Relaxed structures: Fm-3m Al(100) on Amm2 KNbO3(100)

4 cells of Al(100) on 2 of KNbO3(100), with [01-1] along [010]; the film is strained by +1.4% and +1.0% in the plane and −1.2% along its normal. The learned potential PET-MAD placed the film on the substrate, for up to three pairs of terminations. DFT then relaxed up to 6 Å on each side of the interface, with the rest of the substrate held and the rest of the film rigid, and the same atoms of each slab alone.

The interface (Al24K10Nb10O30), relaxed in r2SCAN+rVV10:
74
Lattice="-4.0121 4.025 0 -4.038 -4.025 0 0 0 46.08" pbc="T T F"
K -3.964 0.061 6.737
O -5.939 2.098 6.834
Nb -2.054 -2.048 8.588
O -4.005 -1.91 8.709
O -5.933 0.022 8.713
O -1.949 0.147 8.728
O -3.867 2.069 8.729
Nb -2.005 2.011 9.001
O -5.977 -1.949 10.842
K -8.046 0.001 10.795
K -4.016 0.008 10.822
O -5.964 2.078 10.899
Nb -2.086 -2.08 12.842
O -3.967 -1.966 12.842
O -5.991 0.064 12.842
O -1.966 0.064 12.842
Nb -2.074 1.945 12.842
O -3.954 2.059 12.842
O -5.982 -1.951 14.825
O -1.957 -1.951 14.825
K -4.038 -0.013 14.825
K -0.013 -0.013 14.825
Nb -2.086 -2.08 16.808
O -3.967 -1.966 16.808
O -5.991 0.064 16.808
O -1.966 0.064 16.808
Nb -2.074 1.945 16.808
O -3.954 2.059 16.808
O -5.982 -1.951 18.791
O -1.957 -1.951 18.791
K -4.038 -0.013 18.791
K -0.013 -0.013 18.791
Nb -2.086 -2.08 20.773
O -3.967 -1.966 20.773
O -5.991 0.064 20.773
O -1.966 0.064 20.773
Nb -2.074 1.945 20.773
O -3.954 2.059 20.773
O -5.999 -1.969 22.825
O -1.967 -1.959 22.779
K -4.035 -0.01 22.806
K -0.003 -0.003 22.764
Nb -6.054 1.989 24.623
O -3.914 -1.959 24.833
O -1.932 0.039 24.837
O -5.982 0.117 24.831
O -3.979 2.092 24.833
Nb -2.054 1.964 24.866
K -8.017 0.026 26.558
O -5.972 -1.933 26.8
Al -5.889 -1.854 28.58
Al -1.917 -1.755 29.316
Al -3.96 0.226 29.28
Al -3.898 -3.764 29.571
Al -3.937 -1.721 31.33
Al -5.888 0.24 31.335
Al -1.934 0.281 31.299
Al -3.884 2.233 31.304
Al -1.9 -1.753 33.336
Al -3.927 -3.769 33.359
Al -5.93 -1.757 33.37
Al -3.904 0.258 33.392
Al -3.917 -1.756 35.401
Al -5.923 0.256 35.401
Al -1.898 0.256 35.401
Al -3.904 2.269 35.401
Al -3.922 -3.769 37.395
Al -5.928 -1.757 37.395
Al -1.903 -1.757 37.395
Al -3.909 0.256 37.395
Al -3.915 -1.758 39.406
Al -5.921 0.254 39.406
Al -1.896 0.254 39.406
Al -3.902 2.267 39.406

The strained slab of Fm-3m Al(100) alone (Al24), relaxed in r2SCAN+rVV10:
24
Lattice="-4.0121 4.025 0 -4.038 -4.025 0 0 0 23.04" pbc="T T F"
Al -3.922 -3.769 6.382
Al -5.928 -1.757 6.382
Al -1.903 -1.757 6.382
Al -3.909 0.256 6.382
Al -3.916 -1.756 8.397
Al -5.922 0.256 8.397
Al -1.897 0.256 8.397
Al -3.903 2.269 8.397
Al -3.923 -3.769 10.464
Al -5.929 -1.757 10.464
Al -1.904 -1.757 10.464
Al -3.91 0.256 10.464
Al -3.916 -1.757 12.52
Al -5.923 0.256 12.52
Al -1.897 0.256 12.52
Al -3.904 2.268 12.52
Al -3.922 -3.77 14.514
Al -5.928 -1.758 14.514
Al -1.903 -1.758 14.514
Al -3.909 0.255 14.514
Al -3.915 -1.759 16.524
Al -5.921 0.254 16.524
Al -1.896 0.254 16.524
Al -3.902 2.266 16.524
